Relaxed structures from a DFT study of randomly placed interstitial B atoms in Ru (P63/mmc); 12.0 per 100 lattice sites

They can include metastable forms, forms that only their symmetry keeps from distorting, and reference structures, such as a clean host or a free molecule. Many lattices were held, and may come from another functional. Learned potentials proposed many of the starting structures, and made any amorphous part.

A periodic cell (23 B and 192 Ru atoms), relaxed in PBEsol with the lattice free:
215
Lattice="5.4897 -9.4995 -8.7202 11.0144 0.0112 8.7303 -5.5009 -9.4968 8.7102" pbc="T T T"
B 5.53 -9.528 -6.56
Ru 5.473 -11.218 -5.409
Ru 4.06 -8.671 -5.432
Ru 6.978 -8.646 -5.415
Ru 5.496 -7.883 -3.365
Ru 5.426 -12.712 -3.288
Ru 4.157 -10.261 -3.288
Ru 6.818 -10.267 -3.346
Ru 9.64 -10.138 -3.266
Ru 2.84 -7.991 -3.312
Ru 8.259 -7.895 -3.278
Ru 4.202 -5.5 -3.268
Ru 2.825 -12.754 -3.23
B 1.385 -16.629 -2.152
B 1.386 -7.122 -2.187
Ru 8.082 -11.134 -1.275
Ru 6.732 -13.389 -1.176
Ru 2.737 -11.16 -1.189
Ru 5.465 -11.102 -1.166
Ru 11.155 -11.093 -1.22
Ru 4.23 -8.667 -1.184
Ru 6.8 -8.645 -1.248
Ru 12.461 -8.613 -1.2
Ru 9.646 -8.511 -1.198
Ru 5.53 -6.351 -1.187
Ru 4.101 -13.488 -1.105
Ru 1.343 -13.425 -1.056
Ru 8.245 -6.287 -1.124
Ru 2.883 -6.247 -1.129
Ru 1.388 -3.924 -1.093
Ru 4.16 -3.944 -1.139
Ru 2.823 -15.792 -1.004
Ru 1.189 -8.769 -1.025
B 9.648 -11.834 -0.073
B 8.258 -9.48 -0.061
B 8.169 -14.23 -0.004
B 2.756 -9.503 0.001
B 11.087 -9.447 0.003
Ru 4.223 -5.555 0.882
Ru -0.03 -17.304 1.045
Ru 1.262 -15.08 1.037
Ru 5.402 -12.657 1.037
Ru 2.754 -12.581 1.027
Ru 15.063 -10.321 1.002
Ru 5.499 -7.927 0.964
Ru 1.257 -5.617 1.017
Ru 6.86 -5.532 1.027
Ru 9.619 -5.471 1.028
Ru 2.813 -3.073 1.004
Ru 5.537 -3.133 1.031
Ru 1.499 -0.897 1.036
Ru 2.794 -17.429 1.123
Ru 4.227 -15.074 1.12
Ru -0.057 -12.657 1.093
Ru 4.171 -10.388 1.127
Ru 6.745 -10.228 1.066
Ru 13.851 -7.92 1.072
Ru 2.727 -7.811 1.084
Ru 8.19 -7.794 1.14
Ru -0.017 -3.205 1.082
Ru 6.777 -15.135 1.218
Ru 1.283 -10.397 1.181
Ru 12.499 -10.384 1.155
Ru -0.04 -7.896 1.172
Ru 10.85 -7.797 1.16
Ru 8.361 -12.693 1.252
Ru 11.086 -12.623 1.28
Ru 9.677 -10.256 1.252
B 2.751 -4.806 2.115
B 2.71 -14.231 2.193
B 12.397 -7.078 2.231
B 6.862 -11.865 2.269
Ru 5.212 -6.52 3.007
Ru 7.006 -3.853 3.147
Ru -1.389 -8.757 3.211
Ru 1.33 -8.761 3.245
Ru 4.054 -8.786 3.177
Ru 6.841 -8.682 3.234
Ru 8.359 -6.229 3.196
Ru 4.26 -3.989 3.199
Ru 1.247 -3.944 3.223
Ru 9.643 -3.938 3.248
Ru 2.718 -1.52 3.232
Ru 5.585 -1.537 3.242
Ru 4.115 -18.173 3.26
Ru 2.763 -15.926 3.328
Ru -0.014 -15.783 3.274
Ru 12.436 -13.586 3.256
Ru -1.351 -13.469 3.288
Ru 1.262 -13.388 3.339
Ru -0.052 -11.121 3.304
Ru 2.715 -11.108 3.295
Ru 10.893 -10.957 3.348
Ru 13.863 -11.04 3.279
Ru 12.412 -8.783 3.329
Ru 9.525 -8.689 3.326
Ru 2.619 -6.482 3.306
Ru -0.083 -6.359 3.254
Ru -1.356 -4.001 3.255
Ru 5.507 -15.827 3.361
Ru 8.184 -15.778 3.421
Ru 6.826 -13.556 3.44
Ru 4.174 -13.427 3.381
Ru 9.639 -13.446 3.427
Ru 5.343 -11.071 3.363
Ru 10.938 -6.171 3.365
Ru 13.867 -6.247 3.366
Ru 8.315 -10.993 3.464
B 5.769 -5.094 4.334
B 12.373 -11.883 4.377
B 6.697 -6.795 4.369
B 4.133 -2.388 4.46
Ru 2.794 -8.082 5.349
Ru 5.362 -8.06 5.337
Ru -0.111 -8.005 5.344
Ru 4.007 -5.644 5.316
Ru 1.274 -5.456 5.333
Ru 5.504 -17.381 5.402
Ru 8.24 -17.377 5.396
Ru 1.372 -15.019 5.438
Ru 2.729 -12.691 5.435
Ru 1.334 -10.351 5.404
Ru 6.736 -10.35 5.444
Ru 4.083 -10.341 5.437
Ru -2.642 -7.975 5.387
Ru 10.933 -7.917 5.37
Ru 8.299 -7.763 5.434
Ru -1.401 -5.537 5.442
Ru 2.534 -3.242 5.357
Ru 5.76 -3.183 5.419
Ru 8.36 -3.06 5.41
Ru 6.952 -0.764 5.385
Ru 4.119 -15.037 5.465
Ru 6.855 -15.029 5.541
Ru 9.597 -14.996 5.484
Ru 12.367 -14.942 5.458
Ru -2.724 -12.669 5.454
Ru -0.015 -12.667 5.471
Ru 5.48 -12.666 5.527
Ru 8.253 -12.69 5.514
Ru -1.358 -10.28 5.473
Ru 9.736 -10.274 5.516
Ru 12.371 -10.197 5.539
Ru 9.72 -5.477 5.505
Ru 12.423 -5.389 5.463
Ru 11.055 -3.175 5.471
Ru 10.909 -12.697 5.579
Ru 7.286 -5.318 5.647
B 8.207 -9.475 6.547
B 1.361 -7.132 6.484
Ru 4.089 -3.904 7.329
Ru 5.604 -6.38 7.408
Ru 2.724 -11.152 7.545
Ru 4.285 -8.759 7.527
Ru 2.862 -6.303 7.518
Ru 9.517 -18.111 7.631
Ru 5.486 -15.792 7.613
Ru 8.245 -15.815 7.628
Ru 10.876 -15.737 7.647
Ru 4.093 -13.451 7.578
Ru 1.38 -13.431 7.599
Ru 6.881 -13.42 7.606
Ru -2.696 -11.098 7.57
Ru -0.007 -11.094 7.598
Ru 5.468 -11.107 7.615
Ru 1.238 -8.808 7.607
Ru 8.279 -1.577 7.61
Ru 9.597 -13.463 7.674
Ru 8.266 -11.167 7.703
Ru 10.99 -11.107 7.689
Ru -4.004 -8.786 7.748
Ru -1.367 -8.724 7.655
Ru 6.82 -8.589 7.681
Ru -0.117 -6.331 7.662
Ru 8.335 -6.343 7.733
Ru 10.914 -6.316 7.692
Ru 7.002 -3.867 7.691
Ru 9.679 -3.931 7.663
Ru 11.053 -1.69 7.683
Ru 9.651 -8.652 7.779
B 2.79 -9.469 8.741
B 5.442 -4.764 8.714
B 4.226 -7.14 8.783
Ru 6.861 -14.948 9.716
Ru 2.787 -12.661 9.744
Ru 5.419 -12.699 9.712
Ru 9.651 -15.015 9.845
Ru 8.343 -12.746 9.805
Ru -1.365 -10.3 9.805
Ru 1.295 -10.334 9.84
Ru 9.668 -10.302 9.842
Ru 6.873 -10.17 9.766
Ru 6.965 -5.59 9.847
Ru 8.344 -3.135 9.834
Ru 4.223 -10.344 9.877
Ru -0.015 -7.892 9.853
Ru 8.236 -7.921 9.877
Ru 9.631 -5.529 9.859
Ru 5.636 -7.946 9.98
Ru 2.632 -7.842 9.992
Ru 4.047 -5.566 10.1
B 6.858 -11.838 10.889
Ru 2.775 -11.057 11.943
Ru 6.894 -13.511 12.033
Ru 8.365 -11.047 12.027
Ru 1.36 -8.705 12.031
Ru 4.12 -8.714 11.993
Ru 8.251 -6.34 12.037
Ru 5.439 -11.01 12.105
Ru 6.914 -8.703 12.074
Ru 5.551 -6.287 12.054
Ru 7.013 -10.36 14.139
Ru 4.041 -10.255 14.136
Ru 5.406 -7.824 14.086
B 5.538 -9.502 15.268

A periodic cell (23 B and 192 Ru atoms), relaxed in PBEsol with the lattice free:
215
Lattice="-8.2218 9.4887 -4.3849 -2.7273 4.7646 13.1751 10.9218 9.4654 0.0266" pbc="T T T"
Ru -5.496 11.027 -3.388
Ru -6.83 8.678 -3.284
Ru -2.737 11.061 -3.323
Ru -4.096 13.388 -3.342
Ru 1.357 18.098 -3.284
Ru -1.431 13.482 -3.218
Ru -0.021 15.808 -3.227
Ru 2.727 15.79 -3.208
Ru 1.394 13.481 -3.148
Ru -4.131 10.182 -1.291
Ru -5.54 12.538 -1.304
Ru -1.376 5.54 -1.2
Ru 2.614 7.85 -1.174
Ru -2.786 7.914 -1.185
Ru -0.046 7.89 -1.177
Ru -1.422 10.23 -1.249
Ru 1.261 10.313 -1.227
Ru 4.161 10.35 -1.171
Ru -0.026 12.702 -1.151
Ru 1.523 19.539 -1.2
Ru 1.317 5.523 -1.133
Ru -4.147 5.551 -1.149
Ru -5.485 7.914 -1.13
Ru -6.815 10.236 -1.131
Ru 6.779 10.262 -1.069
Ru 5.442 12.64 -1.11
Ru -2.656 12.664 -1.127
Ru 2.729 12.671 -1.097
Ru 8.157 12.68 -1.066
Ru 1.354 15.045 -1.068
Ru 4.07 14.987 -1.109
Ru 2.748 17.313 -1.086
Ru 0.005 17.395 -1.067
Ru -1.359 14.998 -1.037
B 4.137 7.111 -0.002
B 2.693 9.504 0.005
B -4.138 11.757 0.001
B -5.565 14.139 -0.016
Ru -0.14 11.07 0.783
Ru -1.366 4.084 0.947
Ru -2.699 6.31 0.875
Ru -1.37 8.725 0.894
Ru 0.118 1.504 0.999
Ru 1.343 3.965 0.983
Ru 2.634 6.242 1.037
Ru -0.036 6.349 0.951
Ru -4.134 8.869 0.965
Ru 8.095 11.006 1.039
Ru 1.348 13.48 1.042
Ru 6.738 13.471 1.003
Ru 5.332 15.778 1.012
Ru 5.584 6.285 1.147
Ru -6.887 8.737 1.058
Ru 1.198 8.667 1.081
Ru 6.871 8.691 1.078
Ru -8.208 11.015 1.078
Ru 5.454 11.096 1.065
Ru 2.815 11.161 1.112
Ru -1.368 13.446 1.101
Ru 4.073 13.451 1.053
Ru -0.008 15.814 1.098
Ru 2.705 15.796 1.121
Ru 1.383 18.115 1.094
Ru -1.383 18.166 1.109
Ru 4.218 8.785 1.199
Ru -5.639 11.043 1.195
Ru -2.656 11.043 1.181
Ru -4.06 13.423 1.224
Ru -2.658 15.782 1.216
Ru -6.918 13.388 1.342
B -1.374 2.369 2.146
B -4.101 7.212 2.091
B 1.18 11.685 2.222
B -0.018 19.36 2.206
Ru -0.893 10.143 3.017
Ru -1.399 5.643 3.061
Ru 1.326 5.582 3.097
Ru 6.726 10.202 3.138
Ru 8.041 12.854 3.085
Ru 4.181 5.435 3.169
Ru -4.162 5.541 3.207
Ru 2.674 7.901 3.182
Ru 5.624 7.886 3.24
Ru -2.581 8.062 3.169
Ru 5.418 12.652 3.192
Ru -1.29 14.986 3.218
Ru 4.041 14.969 3.207
Ru 0.114 3.075 3.278
Ru 0.086 7.881 3.342
Ru -5.574 8.028 3.254
Ru -4.264 10.317 3.281
Ru 4.149 10.343 3.294
Ru 2.734 12.695 3.337
Ru -2.773 12.755 3.333
Ru -4.242 14.96 3.302
Ru 1.337 15.028 3.267
Ru 2.735 17.355 3.302
Ru -6.887 10.274 3.387
Ru -8.272 12.488 3.402
Ru -5.487 12.603 3.399
Ru -0.048 12.755 3.398
Ru -2.719 17.365 3.359
Ru -0.032 17.381 3.361
Ru 1.579 10.125 3.489
Ru 1.522 19.599 3.542
B -2.495 9.87 4.268
B -0.074 4.788 4.386
B 4.112 7.084 4.364
B -1.506 11.505 4.394
B -8.269 14.21 4.468
Ru 8.252 11.058 4.854
Ru -2.572 6.469 5.223
Ru 6.793 13.231 5.263
Ru -2.755 15.45 5.272
Ru 5.231 15.936 5.294
Ru 5.48 11.045 5.422
Ru -0.098 15.707 5.437
Ru 2.735 15.735 5.408
Ru -1.498 3.914 5.487
Ru 1.274 8.609 5.535
Ru -4.12 8.728 5.496
Ru 4.253 8.737 5.506
Ru 2.838 11.189 5.486
Ru -4.198 13.408 5.535
Ru 1.374 13.45 5.533
Ru 4.091 13.475 5.509
Ru -4.153 18.298 5.506
Ru 2.647 6.313 5.585
Ru -0.005 6.432 5.612
Ru -1.296 8.666 5.558
Ru -5.577 11.043 5.56
Ru -8.243 11.059 5.648
Ru 0.141 11.079 5.58
Ru -6.778 13.401 5.634
Ru -1.346 13.379 5.619
Ru -5.481 15.801 5.573
Ru 4.065 18.21 5.567
Ru -1.349 18.278 5.597
Ru 1.345 18.268 5.617
Ru -3.052 11.189 5.698
Ru -9.67 13.408 5.713
Ru -0.024 20.555 5.695
B -3.141 5.017 6.551
B -4.104 6.77 6.577
B 2.753 9.461 6.64
B 7.223 11.601 6.602
B 9.183 11.601 6.649
B 5.798 14.451 6.615
B -3.77 16.597 6.607
B -1.71 16.557 6.625
B 1.323 16.55 6.664
Ru 1.403 5.627 7.739
Ru -1.465 5.655 7.73
Ru -5.512 7.959 7.743
Ru -2.731 7.954 7.747
Ru -6.871 10.264 7.749
Ru -1.465 10.325 7.655
Ru 0.014 12.684 7.715
Ru -6.838 15.018 7.732
Ru -0.033 7.826 7.762
Ru 2.805 7.787 7.82
Ru -4.178 10.254 7.779
Ru 1.402 10.444 7.782
Ru 4.146 10.401 7.814
Ru -8.205 12.642 7.773
Ru -5.467 12.628 7.759
Ru 5.467 12.639 7.811
Ru -2.753 12.679 7.779
Ru 2.745 12.698 7.764
Ru -4.153 14.921 7.769
Ru -1.366 14.912 7.801
Ru 1.379 14.913 7.83
Ru 4.081 15.049 7.771
Ru -5.463 17.419 7.757
Ru 2.8 17.423 7.814
Ru -1.367 19.818 7.798
Ru 1.341 19.776 7.807
Ru -0.006 22.113 7.844
Ru 6.634 10.17 7.92
Ru -0.097 17.474 7.87
Ru 8.139 12.823 8.005
Ru -2.733 17.694 7.971
Ru 6.809 15.059 8.333
B -0.031 9.508 8.866
Ru -6.844 13.419 9.82
Ru -4.105 8.689 9.928
Ru -8.218 11.086 9.906
Ru -5.503 11.073 9.885
Ru -2.782 11.089 9.871
Ru -0.048 11.218 9.928
Ru -4.119 13.418 9.883
Ru -1.398 13.437 9.889
Ru 1.364 13.445 9.941
Ru 4.112 13.488 9.917
Ru -2.775 15.84 9.877
Ru -0.022 15.837 9.917
Ru 2.74 15.838 9.908
Ru 1.362 18.195 9.944
Ru 0.002 6.409 10.045
Ru 1.458 8.611 9.954
Ru -1.478 8.659 10.009
Ru 2.789 11.138 9.954
Ru 5.458 11.09 10.049
Ru 4.081 18.199 9.971
Ru -2.655 6.407 10.112
Ru 5.337 15.896 10.1
Ru 6.814 13.345 10.167
Ru 1.378 10.189 12.022
Ru 2.85 12.739 12.036
Ru -1.336 5.514 12.119
Ru -2.762 7.927 12.128
Ru 0.018 7.926 12.13
Ru 4.099 10.327 12.131
Ru 6.821 15.023 12.146
Ru 5.441 12.658 12.179

A periodic cell (23 B and 192 Ru atoms), relaxed in PBEsol with the lattice free:
215
Lattice="1.3548 -2.3468 13.1012 -12.3449 -7.0975 0.0057 6.8984 -11.8951 -4.4097" pbc="T T T"
Ru 1.335 -15.047 -3.48
Ru 2.898 -12.638 -3.488
Ru 5.526 -12.667 -3.353
Ru 4.265 -10.335 -3.353
Ru -5.418 -17.371 -3.339
Ru -2.694 -17.4 -3.232
Ru -4.162 -14.948 -3.196
Ru -1.326 -14.941 -3.243
B 2.774 -9.493 -2.233
Ru 1.374 -13.376 -1.681
Ru -4.099 -18.16 -1.16
Ru -2.803 -15.715 -1.165
Ru 4.152 -13.531 -1.184
Ru -1.386 -13.369 -1.152
Ru 2.686 -11.18 -1.154
Ru -8.199 -11.108 -1.164
Ru 5.681 -11.032 -1.214
Ru -4.105 -8.834 -1.206
Ru -2.558 -6.385 -1.153
Ru -5.471 -15.803 -1.105
Ru -0.042 -15.67 -1.106
Ru -6.829 -13.445 -1.118
Ru -4.097 -13.399 -1.108
Ru -5.487 -11.077 -1.108
Ru -2.721 -11.069 -1.15
Ru -0.015 -11.077 -1.089
Ru -6.904 -8.744 -1.124
Ru -1.28 -8.728 -1.073
Ru 4.233 -8.62 -1.077
Ru 0.097 -6.384 -1.071
Ru 2.804 -6.332 -1.102
Ru 1.4 -3.983 -1.105
Ru 1.345 -8.674 -1.011
B -4.126 -7.184 -0.101
B -2.68 -4.684 -0.059
B -1.385 -16.642 0.015
B 2.381 -14.041 0.036
B 4.255 -11.806 -0.049
B 0.411 -13.975 0.073
B 1.333 -12.293 0.085
Ru -5.447 -17.397 1.016
Ru -4.126 -14.981 1.041
Ru -8.199 -12.625 1.012
Ru -5.487 -12.646 1.026
Ru -2.762 -12.622 1.029
Ru -9.565 -10.297 1.044
Ru -6.94 -10.323 0.977
Ru -4.023 -10.348 1.003
Ru -1.386 -10.265 1.038
Ru 1.434 -5.556 1.004
Ru -6.998 -5.529 1.036
Ru -4.161 -5.52 1.044
Ru -2.848 -17.441 1.123
Ru -6.846 -14.984 1.072
Ru -1.41 -14.894 1.148
Ru 1.401 -10.273 1.138
Ru 4.114 -10.142 1.147
Ru -2.623 -7.971 1.087
Ru -10.946 -7.898 1.121
Ru -8.255 -7.93 1.057
Ru -5.633 -7.858 1.084
Ru 0.024 -7.923 1.116
Ru 2.791 -7.913 1.078
Ru -1.229 -5.565 1.126
Ru 0.033 -3.184 1.102
Ru -2.7 -3.026 1.093
Ru 5.593 -12.71 1.184
Ru 1.403 -15.279 1.347
Ru -0.236 -12.51 1.342
Ru 2.937 -12.531 1.368
B -5.485 -9.538 2.182
B -5.549 -4.742 2.275
Ru -5.495 -15.884 3.112
Ru 1.404 -4.044 3.114
Ru -1.427 -18.219 3.209
Ru -4.143 -18.133 3.232
Ru -2.772 -15.778 3.215
Ru -6.917 -13.372 3.16
Ru -4.043 -13.378 3.164
Ru -8.207 -11.098 3.212
Ru -1.377 -8.837 3.195
Ru 1.455 -8.732 3.226
Ru 4.16 -8.689 3.239
Ru -9.511 -8.628 3.198
Ru -8.236 -6.429 3.241
Ru -2.861 -6.304 3.192
Ru 0.172 -6.285 3.18
Ru 2.802 -6.318 3.178
Ru -1.384 -3.901 3.212
Ru -0.067 -1.527 3.167
Ru 2.931 -15.785 3.286
Ru -0.206 -15.733 3.26
Ru 4.169 -13.514 3.336
Ru 6.892 -13.461 3.267
Ru -5.482 -11.183 3.319
Ru -2.734 -11.094 3.266
Ru 0.045 -11.014 3.35
Ru 5.505 -11.045 3.263
Ru -4.034 -8.661 3.316
Ru -1.441 -13.444 3.379
Ru 1.372 -13.415 3.352
Ru 2.768 -11.017 3.35
Ru -6.961 -8.675 3.37
Ru -5.485 -6.453 3.372
Ru -4.032 -3.918 3.356
B 1.34 -16.587 4.258
B -5.477 -14.227 4.332
B -10.936 -9.487 4.342
B -1.358 -7.096 4.274
Ru -3.99 -19.714 5.266
Ru -2.794 -17.25 5.34
Ru 0.089 -8.042 5.325
Ru 1.547 -5.525 5.324
Ru -0.138 -17.354 5.42
Ru -5.482 -17.254 5.358
Ru -1.436 -15.016 5.436
Ru 2.77 -12.672 5.436
Ru 5.415 -12.672 5.386
Ru -8.2 -12.626 5.431
Ru -2.77 -12.621 5.429
Ru 0.019 -12.633 5.425
Ru -6.849 -10.326 5.438
Ru -4.118 -10.285 5.41
Ru -1.379 -10.34 5.374
Ru 1.45 -10.289 5.423
Ru 4.144 -10.243 5.445
Ru -5.496 -7.916 5.44
Ru 2.869 -7.939 5.352
Ru -1.529 -5.44 5.425
Ru -0.125 -3.071 5.449
Ru -6.902 -15.056 5.531
Ru -4.037 -15.032 5.538
Ru 4.167 -15.019 5.511
Ru 1.341 -14.924 5.473
Ru -9.451 -10.346 5.462
Ru -2.772 -7.951 5.52
Ru -8.259 -7.902 5.488
Ru -11.029 -7.781 5.505
Ru -4.156 -5.572 5.47
Ru -2.742 -3.117 5.517
Ru -5.474 -12.568 5.555
Ru -6.819 -5.607 5.566
B -5.435 -18.908 6.503
B -2.375 -18.924 6.472
B 0.038 -4.762 6.522
B 1.435 -7.148 6.579
Ru -1.069 -8.864 7.427
Ru -1.373 -13.514 7.535
Ru 0.193 -11.059 7.545
Ru -2.839 -11.028 7.549
Ru -9.634 -8.736 7.499
Ru -6.834 -8.727 7.524
Ru 2.712 -15.771 7.568
Ru -0.034 -15.742 7.602
Ru 6.818 -13.51 7.64
Ru -6.854 -13.423 7.648
Ru -4.124 -13.42 7.641
Ru 1.388 -13.396 7.568
Ru 4.137 -13.425 7.588
Ru -8.205 -11.102 7.605
Ru 2.798 -11.077 7.589
Ru -4.251 -8.704 7.582
Ru 4.171 -8.703 7.648
Ru -5.528 -6.454 7.631
Ru -2.816 -6.278 7.63
Ru -4.019 -18.054 7.725
Ru -5.458 -15.781 7.666
Ru -2.758 -15.748 7.698
Ru -5.477 -11.063 7.657
Ru 5.459 -11.012 7.681
Ru 1.507 -8.85 7.718
Ru -0.07 -6.392 7.732
Ru 2.89 -6.295 7.714
Ru -1.449 -3.922 7.736
Ru 1.481 -3.912 7.675
Ru -1.399 -17.888 7.891
B -1.357 -11.859 8.663
B -2.609 -9.201 8.726
B -1.544 -7.478 8.819
Ru -8.238 -8.17 9.548
Ru 1.248 -14.911 9.625
Ru 2.673 -12.704 9.695
Ru -5.454 -17.341 9.833
Ru -6.824 -15.013 9.815
Ru -4.129 -14.976 9.822
Ru -1.383 -14.993 9.812
Ru -2.841 -12.723 9.822
Ru -5.473 -12.647 9.803
Ru 0.107 -12.642 9.845
Ru -9.475 -10.368 9.765
Ru -6.852 -10.336 9.777
Ru -4.185 -10.268 9.843
Ru 4.141 -10.138 9.785
Ru -5.592 -7.97 9.791
Ru 2.823 -7.916 9.835
Ru 1.434 -5.538 9.791
Ru -0.079 -3.256 9.777
Ru -8.199 -12.65 9.872
Ru -1.241 -10.255 9.872
Ru 1.428 -10.28 9.88
Ru 0.199 -7.942 9.882
Ru -4.096 -5.487 9.877
Ru -1.421 -5.528 9.884
Ru -3.079 -7.754 10.076
B -10.936 -9.494 10.87
B -7.201 -7.137 10.987
Ru 0.162 -6.272 11.918
Ru -8.218 -11.084 12.022
Ru -6.917 -8.845 12.045
Ru -4.361 -8.668 11.998
Ru -5.54 -6.251 12.007
Ru -2.876 -6.132 12.023
Ru -1.348 -3.934 11.987
Ru -9.536 -8.694 12.128
Ru 1.4 -4.035 12.079
